Relaxed point defects in GeNb2Te4 (P21/c)

Each is one defect in a periodic cell, named by the atoms that it adds and removes. Nearby atoms may have rearranged, and its site needn't be the most stable one. Unless it was free, the lattice is the bulk crystal's, which may come from another functional.

Te in place of one Ge atom (Ge15Nb32Te65, charge +2), relaxed in r2SCAN+rVV10:
112
Lattice="-3.7174 -7.942 -12.4645 -3.7174 7.942 -12.4645 11.3438 0 -12.3494" pbc="T T T"
Te 4.367 -0.924 -32.245
Ge 1.994 -0.003 -31.043
Te -0.369 0.914 -29.856
Te 3.415 -3.068 -29.165
Te 3.263 0.922 -28.736
Nb 1.254 -1.277 -28.623
Nb 0.835 1.269 -27.308
Te -1.174 -0.921 -27.193
Te 6.351 -0.923 -27.144
Te 6.211 -4.884 -26.703
Te 6.193 3.04 -26.718
Te 2.46 -0.915 -26.078
Te 2.309 3.047 -25.639
Nb 0.305 -2.702 -25.53
Ge 0.095 -0.002 -24.868
Ge 7.623 0 -24.815
Nb -0.122 2.699 -24.214
Nb 7.41 2.695 -24.165
Nb 7.396 -5.187 -24.114
Te -2.127 -3.049 -24.103
Te 5.392 -3.03 -24.037
Te 5.411 4.898 -24.044
Te -2.276 0.91 -23.665
Te 5.249 0.913 -23.599
Te 5.167 -6.966 -23.512
Te 1.509 -3.059 -22.979
Te 1.508 4.881 -22.979
Te 1.361 0.918 -22.546
Te -6.155 0.975 -22.483
Nb -0.651 -1.271 -22.432
Nb 6.879 -1.262 -22.365
Nb 6.859 6.655 -22.302
Ge -0.859 -3.968 -21.776
Ge -0.858 3.967 -21.78
Ge 6.665 -3.947 -21.685
Ge 6.667 3.957 -21.701
Nb -1.069 1.266 -21.116
Nb 6.462 1.27 -21.052
Nb 6.451 -6.668 -21.008
Te -3.078 -0.924 -20.999
Te 4.444 -0.911 -20.932
Te 4.43 7.013 -20.897
Te -3.229 3.048 -20.578
Te 4.296 -4.866 -20.48
Te 4.298 3.063 -20.5
Te 0.558 -0.914 -19.885
Te 8.087 -0.903 -19.815
Te 0.408 -4.889 -19.45
Te 7.929 -4.877 -19.353
Te 0.407 3.039 -19.45
Te 7.936 3.048 -19.374
Nb -1.6 -2.703 -19.331
Nb 5.928 -2.685 -19.257
Nb -1.601 5.231 -19.341
Nb 5.926 5.239 -19.251
Ge -1.811 -0.008 -18.674
Ge 5.712 0.007 -18.605
Nb -2.026 -5.24 -18.028
Nb -2.027 2.683 -18.022
Nb 5.502 -5.232 -17.937
Te -4.035 -3.049 -17.905
Nb 5.502 2.702 -17.948
Te -4.03 4.875 -17.928
Te 3.494 -3.041 -17.829
Te 3.493 4.887 -17.828
Te -4.186 0.9 -17.465
Te 3.344 0.914 -17.394
Te -0.396 -3.064 -16.779
Te -0.398 4.865 -16.796
Te 7.13 -3.049 -16.702
Te -0.53 -7.015 -16.381
Te -0.542 0.91 -16.347
Te 6.981 0.922 -16.281
Nb -2.554 6.667 -16.271
Nb -2.56 -1.271 -16.227
Nb 4.971 -1.267 -16.163
Ge -2.766 -3.957 -15.579
Ge -2.767 3.946 -15.595
Ge 4.76 -3.967 -15.499
Ge 4.761 3.967 -15.502
Nb -2.961 -6.656 -14.979
Nb -2.977 1.261 -14.915
Te 10.05 -0.978 -14.8
Nb 4.554 1.27 -14.847
Te 2.541 -0.918 -14.732
Te 2.393 -4.881 -14.3
Te 2.393 3.058 -14.301
Te -1.271 6.968 -13.766
Te -1.347 -0.914 -13.68
Te 6.179 -0.912 -13.616
Te -1.512 -4.9 -13.234
Te -1.493 3.031 -13.242
Te 6.027 3.048 -13.176
Nb -3.5 5.186 -13.167
Nb -3.51 -2.695 -13.115
Nb 4.023 -2.699 -13.064
Ge 3.808 0.002 -12.41
Te 11.334 0.001 -12.352
Nb 3.596 2.702 -11.749
Te 1.592 -3.048 -11.64
Te 1.441 0.914 -11.201
Te -2.295 -3.044 -10.562
Te -2.311 4.883 -10.578
Te -2.45 0.924 -10.136
Te 5.076 0.923 -10.085
Nb 3.067 -1.269 -9.971
Nb 2.647 1.276 -8.656
Te 0.638 -0.924 -8.544
Te 0.486 3.069 -8.115
Te 4.27 -0.915 -7.422
Ge 1.906 0.002 -6.236
Te -0.468 0.924 -5.036

One Ge vacancy (Ge15Nb32Te64, charge -2), relaxed in r2SCAN+rVV10:
111
Lattice="-3.7174 -7.942 -12.4645 -3.7174 7.942 -12.4645 11.3438 0 -12.3494" pbc="T T T"
Te 4.369 -0.87 -32.258
Ge 2.002 0.024 -31.06
Te -0.369 0.924 -29.848
Te 3.42 -3.048 -29.18
Te 3.269 0.93 -28.728
Nb 1.257 -1.257 -28.62
Nb 0.839 1.276 -27.302
Te -1.176 -0.914 -27.196
Te 6.364 -0.957 -27.129
Te 6.226 3.042 -26.724
Te 6.224 -5.003 -26.618
Te 2.463 -0.91 -26.073
Te 2.318 3.056 -25.636
Nb 0.303 -2.699 -25.527
Ge 0.088 -0.002 -24.868
Nb -0.115 2.699 -24.21
Nb 7.418 2.752 -24.171
Nb 7.381 -5.271 -24.051
Te -2.13 -3.058 -24.103
Te 5.464 5.012 -24.115
Te 5.41 -3.034 -24.024
Te -2.279 0.902 -23.66
Te 5.299 -7.059 -23.596
Te 5.266 0.947 -23.614
Te 1.509 -3.063 -22.978
Te 1.513 4.883 -22.985
Te -6.212 0.888 -22.619
Te 1.362 0.908 -22.545
Nb -0.653 -1.283 -22.426
Nb 6.881 -1.245 -22.371
Nb 6.859 6.741 -22.312
Ge -0.864 -3.982 -21.769
Ge -0.86 3.961 -21.778
Ge 6.664 -3.966 -21.688
Ge 6.68 4.033 -21.746
Nb -1.067 1.252 -21.116
Nb 6.464 1.305 -21.063
Nb 6.45 -6.633 -21.019
Te -3.083 -0.932 -20.992
Te 4.458 -0.893 -20.934
Te 4.438 7.068 -20.909
Te -3.228 3.036 -20.575
Te 4.286 -4.861 -20.476
Te 4.314 3.085 -20.516
Te 0.555 -0.93 -19.877
Te 8.082 -0.887 -19.822
Te 0.412 3.032 -19.454
Te 0.403 -4.906 -19.442
Te 7.939 -4.87 -19.352
Te 7.939 3.079 -19.402
Nb -1.596 5.222 -19.354
Nb -1.605 -2.717 -19.319
Nb 5.925 -2.689 -19.254
Nb 5.93 5.27 -19.264
Ge -1.816 -0.019 -18.664
Ge 5.724 0.019 -18.615
Nb -2.023 -5.27 -18.014
Nb -2.017 2.689 -18.025
Nb 5.514 2.717 -17.959
Nb 5.504 -5.223 -17.925
Te -4.031 -3.08 -17.876
Te -4.032 4.869 -17.926
Te 3.496 -3.032 -17.824
Te 3.505 4.905 -17.836
Te -4.174 0.887 -17.456
Te 3.353 0.93 -17.402
Te -0.406 -3.085 -16.762
Te -0.378 4.861 -16.802
Te 7.136 -3.036 -16.703
Te -0.531 -7.068 -16.369
Te -0.55 0.893 -16.344
Te 6.991 0.932 -16.286
Nb -2.543 6.632 -16.26
Nb -2.556 -1.305 -16.216
Nb 4.976 -1.253 -16.163
Ge -2.757 3.966 -15.59
Ge -2.773 -4.033 -15.533
Ge 4.768 -3.961 -15.501
Ge 4.772 3.981 -15.509
Nb -2.952 -6.741 -14.967
Nb -2.973 1.245 -14.907
Nb 4.562 1.283 -14.852
Te 2.546 -0.908 -14.734
Te 10.12 -0.889 -14.66
Te 2.395 -4.883 -14.293
Te 2.399 3.062 -14.3
Te -1.358 -0.948 -13.664
Te -1.392 7.058 -13.683
Te 6.187 -0.902 -13.619
Te -1.502 3.034 -13.255
Te -1.557 -5.013 -13.164
Te 6.038 3.057 -13.176
Nb -3.474 5.269 -13.228
Nb -3.51 -2.753 -13.108
Nb 4.023 -2.699 -13.068
Ge -3.718 0 -12.464
Ge 3.82 0.002 -12.411
Nb 3.606 2.699 -11.751
Te 1.59 -3.056 -11.643
Te 1.445 0.909 -11.205
Te -2.317 5.003 -10.661
Te -2.318 -3.043 -10.555
Te 5.084 0.913 -10.083
Te -2.456 0.957 -10.15
Nb 3.069 -1.277 -9.977
Nb 2.651 1.257 -8.659
Te 0.639 -0.931 -8.551
Te 0.488 3.048 -8.099
Te 4.277 -0.924 -7.43
Ge 1.905 -0.024 -6.219
Te -0.462 0.869 -5.021
